Relaxed structures: P4/mmm CoPt(001) on Pa-3 RuSe2(100)

5 cells of CoPt(001) on 1 of RuSe2(100), with [2-10] along [010]; the film is strained by −0.3% and −0.3% in the plane and +0.3% along its normal. The learned potential PET-MAD placed the film on the substrate, for up to three pairs of terminations. DFT then relaxed up to 6 Å on each side of the interface, with the rest of the substrate held and the rest of the film rigid, and the same atoms of each slab alone.

The interface (20 Co, 20 Pt, 16 Ru and 32 Se atoms), relaxed in r2SCAN+rVV10:
88
Lattice="5.9569 0 0 0 5.9569 0 0 0 50.4" pbc="T T F"
Se 5.226 0.703 6.753
Se 3.707 3.687 6.751
Ru 5.888 2.888 7.573
Ru 3.046 5.866 7.575
Se 2.259 2.216 8.083
Se 0.719 5.192 8.085
Se 5.238 2.257 9.719
Se 3.7 5.235 9.72
Ru 0.002 0.006 10.414
Ru 2.982 2.984 10.413
Se 2.253 0.734 11.131
Se 0.727 3.71 11.13
Se 5.243 0.714 12.684
Se 3.692 3.692 12.684
Ru 2.978 0 13.398
Ru 0 2.978 13.398
Se 2.264 2.264 14.112
Se 0.714 5.243 14.112
Se 5.243 2.264 15.663
Se 3.692 5.243 15.663
Ru 0 0 16.377
Ru 2.978 2.978 16.377
Se 2.264 0.714 17.091
Se 0.714 3.692 17.091
Se 5.243 0.714 18.641
Se 3.692 3.692 18.641
Ru 2.978 0 19.355
Ru 0 2.978 19.355
Se 2.264 2.264 20.069
Se 0.714 5.243 20.069
Se 5.243 2.264 21.62
Se 3.692 5.243 21.62
Ru 0 0 22.333
Ru 2.978 2.978 22.333
Se 2.264 0.714 23.047
Se 0.714 3.692 23.047
Se 5.24 0.705 24.588
Se 3.699 3.69 24.576
Ru 0 2.959 25.305
Ru 2.982 5.943 25.304
Se 2.267 2.259 25.995
Se 0.706 5.23 26.047
Se 5.209 2.217 27.528
Se 3.713 5.2 27.557
Ru 3.043 2.971 28.243
Ru 5.886 0.018 28.371
Se 2.221 0.775 28.898
Se 0.8 3.737 29.064
Co 3.884 0.812 30.607
Co 0.175 1.908 30.628
Co 4.837 4.45 30.578
Co 2.594 3.28 30.694
Co 1.355 5.562 30.724
Pt 4.355 2.626 32.436
Pt 5.543 0.227 32.529
Pt 1.975 1.429 32.504
Pt 0.768 3.791 32.527
Pt 3.156 5.008 32.518
Co 3.763 0.838 34.372
Co 0.166 2.009 34.363
Co 2.578 3.205 34.363
Co 4.935 4.394 34.372
Co 1.368 5.594 34.361
Pt 5.542 0.229 36.224
Pt 1.968 1.42 36.224
Pt 4.351 2.611 36.224
Pt 0.776 3.803 36.224
Pt 3.159 4.994 36.224
Co 3.755 0.824 38.085
Co 0.181 2.015 38.085
Co 2.563 3.207 38.085
Co 4.946 4.398 38.085
Co 1.372 5.59 38.085
Pt 5.542 0.229 39.947
Pt 1.968 1.42 39.947
Pt 4.351 2.611 39.947
Pt 0.776 3.803 39.947
Pt 3.159 4.994 39.947
Co 3.755 0.824 41.809
Co 0.181 2.015 41.809
Co 2.563 3.207 41.809
Co 4.946 4.398 41.809
Co 1.372 5.59 41.809
Pt 5.542 0.229 43.67
Pt 1.968 1.42 43.67
Pt 4.351 2.611 43.67
Pt 0.776 3.803 43.67
Pt 3.159 4.994 43.67

The strained slab of P4/mmm CoPt(001) alone (20 Co and 20 Pt atoms), relaxed in r2SCAN+rVV10:
40
Lattice="5.9569 0 0 0 5.9569 0 0 0 26.88" pbc="T T F"
Co 3.757 0.826 6.961
Co 0.183 2.017 6.961
Co 2.565 3.209 6.961
Co 4.948 4.4 6.961
Co 1.374 5.591 6.961
Pt 5.544 0.23 8.788
Pt 1.97 1.421 8.788
Pt 4.352 2.613 8.788
Pt 0.778 3.804 8.788
Pt 3.161 4.996 8.788
Co 3.757 0.826 10.641
Co 0.183 2.017 10.641
Co 2.565 3.209 10.641
Co 4.948 4.4 10.641
Co 1.374 5.591 10.641
Pt 5.544 0.23 12.509
Pt 1.97 1.421 12.509
Pt 4.352 2.613 12.509
Pt 0.778 3.804 12.509
Pt 3.161 4.996 12.509
Co 3.757 0.826 14.371
Co 0.183 2.017 14.371
Co 2.565 3.208 14.371
Co 4.948 4.4 14.371
Co 1.374 5.591 14.371
Pt 5.544 0.23 16.233
Pt 1.97 1.421 16.233
Pt 4.352 2.613 16.233
Pt 0.778 3.804 16.233
Pt 3.161 4.996 16.233
Co 3.757 0.826 18.094
Co 0.183 2.017 18.094
Co 2.565 3.208 18.094
Co 4.948 4.4 18.094
Co 1.374 5.591 18.094
Pt 5.544 0.23 19.956
Pt 1.97 1.421 19.956
Pt 4.352 2.613 19.956
Pt 0.778 3.804 19.956
Pt 3.161 4.996 19.956

The interface (20 Co, 20 Pt, 16 Ru and 32 Se atoms), relaxed in r2SCAN+rVV10:
88
Lattice="5.9569 0 0 0 5.9569 0 0 0 50.4" pbc="T T F"
Se 5.226 0.703 6.59
Se 3.707 3.687 6.587
Ru 5.888 2.888 7.409
Ru 3.046 5.866 7.411
Se 2.259 2.216 7.92
Se 0.719 5.192 7.921
Se 5.238 2.257 9.556
Se 3.7 5.235 9.556
Ru 2.982 2.984 10.249
Ru 0.002 0.006 10.25
Se 2.253 0.734 10.968
Se 0.727 3.71 10.966
Se 5.243 0.714 12.521
Se 3.692 3.692 12.521
Ru 2.978 0 13.235
Ru 0 2.978 13.235
Se 2.264 2.264 13.948
Se 0.714 5.243 13.948
Se 5.243 2.264 15.499
Se 3.692 5.243 15.499
Ru 0 0 16.213
Ru 2.978 2.978 16.213
Se 2.264 0.714 16.927
Se 0.714 3.692 16.927
Se 5.243 0.714 18.478
Se 3.692 3.692 18.478
Ru 2.978 0 19.192
Ru 0 2.978 19.192
Se 2.264 2.264 19.905
Se 0.714 5.243 19.905
Se 5.243 2.264 21.456
Se 3.692 5.243 21.456
Ru 0 0 22.17
Ru 2.978 2.978 22.17
Se 2.264 0.714 22.884
Se 0.714 3.692 22.884
Se 5.231 0.712 24.424
Se 3.692 3.695 24.42
Ru 5.945 2.968 25.148
Ru 2.97 5.95 25.157
Se 2.255 2.268 25.843
Se 0.692 5.237 25.87
Se 5.185 2.196 27.404
Se 3.705 5.174 27.418
Ru 2.944 2.943 28.06
Ru 5.918 5.889 28.112
Se 2.182 0.783 28.709
Se 0.753 3.713 28.765
Pt 3.422 1.656 30.748
Pt 0.956 0.46 30.839
Pt 2.239 4.047 30.822
Pt 4.582 5.231 30.801
Pt 5.755 2.854 30.865
Co 5.134 1.063 32.615
Co 1.639 2.236 32.612
Co 3.978 3.422 32.633
Co 0.379 4.65 32.632
Co 2.816 5.82 32.61
Pt 1 0.461 34.493
Pt 3.382 1.653 34.512
Pt 5.769 2.844 34.501
Pt 2.189 4.035 34.495
Pt 4.572 5.224 34.515
Co 5.168 1.056 36.35
Co 1.594 2.247 36.35
Co 3.977 3.438 36.35
Co 0.403 4.63 36.35
Co 2.786 5.821 36.35
Pt 0.999 0.46 38.212
Pt 3.381 1.651 38.212
Pt 5.764 2.843 38.212
Pt 2.19 4.034 38.212
Pt 4.573 5.226 38.212
Co 5.168 1.056 40.074
Co 1.594 2.247 40.074
Co 3.977 3.438 40.074
Co 0.403 4.63 40.074
Co 2.786 5.821 40.074
Pt 0.999 0.46 41.935
Pt 3.381 1.651 41.935
Pt 5.764 2.843 41.935
Pt 2.19 4.034 41.935
Pt 4.573 5.226 41.935
Co 5.168 1.056 43.797
Co 1.594 2.247 43.797
Co 3.977 3.438 43.797
Co 0.403 4.63 43.797
Co 2.786 5.821 43.797

The strained slab of P4/mmm CoPt(001) alone (20 Co and 20 Pt atoms), relaxed in r2SCAN+rVV10:
40
Lattice="5.9569 0 0 0 5.9569 0 0 0 26.88" pbc="T T F"
Pt 0.989 0.461 6.989
Pt 3.372 1.652 6.989
Pt 5.755 2.843 6.989
Pt 2.181 4.035 6.989
Pt 4.564 5.226 6.989
Co 5.159 1.056 8.75
Co 1.585 2.248 8.75
Co 3.968 3.439 8.75
Co 0.394 4.63 8.75
Co 2.776 5.822 8.75
Pt 0.989 0.46 10.67
Pt 3.372 1.652 10.67
Pt 5.755 2.843 10.67
Pt 2.181 4.035 10.67
Pt 4.563 5.226 10.67
Co 5.159 1.056 12.509
Co 1.585 2.247 12.509
Co 3.968 3.439 12.509
Co 0.394 4.63 12.509
Co 2.776 5.822 12.509
Pt 0.989 0.46 14.371
Pt 3.372 1.652 14.371
Pt 5.755 2.843 14.371
Pt 2.18 4.034 14.371
Pt 4.563 5.226 14.371
Co 5.159 1.056 16.233
Co 1.585 2.247 16.233
Co 3.968 3.439 16.233
Co 0.394 4.63 16.233
Co 2.776 5.822 16.233
Pt 0.989 0.46 18.094
Pt 3.372 1.652 18.094
Pt 5.755 2.843 18.094
Pt 2.18 4.034 18.094
Pt 4.563 5.226 18.094
Co 5.159 1.056 19.956
Co 1.585 2.247 19.956
Co 3.968 3.439 19.956
Co 0.394 4.63 19.956
Co 2.776 5.822 19.956
